Relaxed point defects in TeMoCa2O8 (P2)

Each is one defect in a periodic cell, named by the atoms that it adds and removes. Nearby atoms may have rearranged, and its site needn't be the most stable one. Unless it was free, the lattice is the bulk crystal's, which may come from another functional.

One O vacancy (Ca16Mo8O63Te8), relaxed in r2SCAN:
95
Lattice="0 -11.5032 0 10.3855 5.7516 -0.0536 -11.1665 -11.5032 10.4177" pbc="T T T"
Ca 2.758 -7.324 0.012
Ca 7.87 4.036 0.002
Te 0.092 -10.148 0.221
O 6.341 -3.55 0.68
O 6.342 2.215 0.687
O 1.169 -3.611 0.756
O 0.936 -6.33 1.041
O 6.114 -0.489 1.032
O 6.155 -6.226 1.08
O -1.173 -11.17 1.238
O 3.951 -5.309 1.354
O 4.001 0.527 1.447
O -1.172 -5.299 1.479
O 1.176 -0.531 1.45
O -1.402 -7.982 1.888
O 3.745 -2.131 1.944
O 3.789 -7.904 1.997
O -1.318 -2.189 1.964
Ca 7.615 -4.274 2.437
Mo 4.967 -1.031 2.54
Ca 7.605 1.645 2.531
Mo -0.232 -6.853 2.556
Mo 5.018 -6.781 2.573
Ca 2.409 -4.154 2.598
Mo -0.061 -12.653 2.652
Ca 2.462 -9.989 2.718
O 1.028 -7.997 3.052
O 6.198 -2.141 3.096
O 6.236 -7.871 3.199
O 0.979 -2.332 3.408
O 5.924 -5.206 3.633
O 0.845 -5.363 3.746
O 5.972 0.503 3.676
O 0.79 -11.063 3.777
O -1.319 -6.361 4.042
O 3.813 -0.491 4.049
O -1.343 -12.077 4.092
O 3.827 -6.261 4.064
O -1.589 -9.399 4.339
O -1.531 -3.656 4.443
O 3.621 -3.561 4.437
O 3.647 -9.308 4.47
Ca -3.008 -7.621 5.101
Ca 2.126 -7.535 5.111
Te -5.562 -16.317 5.219
Ca -2.948 -13.359 5.247
Te -0.455 -10.597 5.173
Te -0.336 -4.861 5.192
Te 4.79 -4.804 5.152
Ca 2.237 -1.846 5.253
O 0.755 -9.37 5.864
O -4.394 -9.347 5.92
O -4.354 -15.129 5.96
O 0.779 -3.608 5.986
O -4.667 -12.038 6.256
O -4.63 -6.325 6.262
O 0.577 -6.262 6.311
O 0.57 -12.077 6.357
O -1.606 -11.062 6.626
O -1.614 -5.342 6.554
O -6.743 -16.749 6.676
O -6.765 -10.949 6.694
O -1.721 -8.133 6.896
O -1.755 -13.696 7.198
O -7.071 -13.598 7.167
O -6.985 -7.905 7.27
Ca 1.98 -9.836 7.734
Mo -0.792 -6.898 7.714
Mo -5.739 -18.297 7.794
Ca -3.112 -15.727 7.821
Mo -0.537 -12.598 7.816
Mo -5.845 -12.507 7.779
Ca -3.178 -9.892 7.79
Ca -8.489 -10.03 7.918
O -4.618 -13.608 8.369
O -4.538 -7.888 8.438
O 0.508 -7.869 8.438
O 0.597 -13.705 8.592
O -4.807 -16.734 8.918
O -4.853 -10.967 8.915
O 0.402 -11.009 8.901
O -2.044 -6.381 8.862
O 0.221 -5.267 9.16
O -6.933 -17.706 9.252
O -7.011 -11.958 9.282
O -1.756 -12.007 9.259
O -7.186 -15.033 9.655
O -2.017 -14.992 9.666
O -7.277 -9.304 9.749
O -1.973 -9.335 9.661
Ca -3.452 -13.254 10.337
Te -6.004 -16.269 10.357
Ca -8.675 -13.26 10.393
Te -0.788 -10.573 10.36
Te -6.011 -10.515 10.39
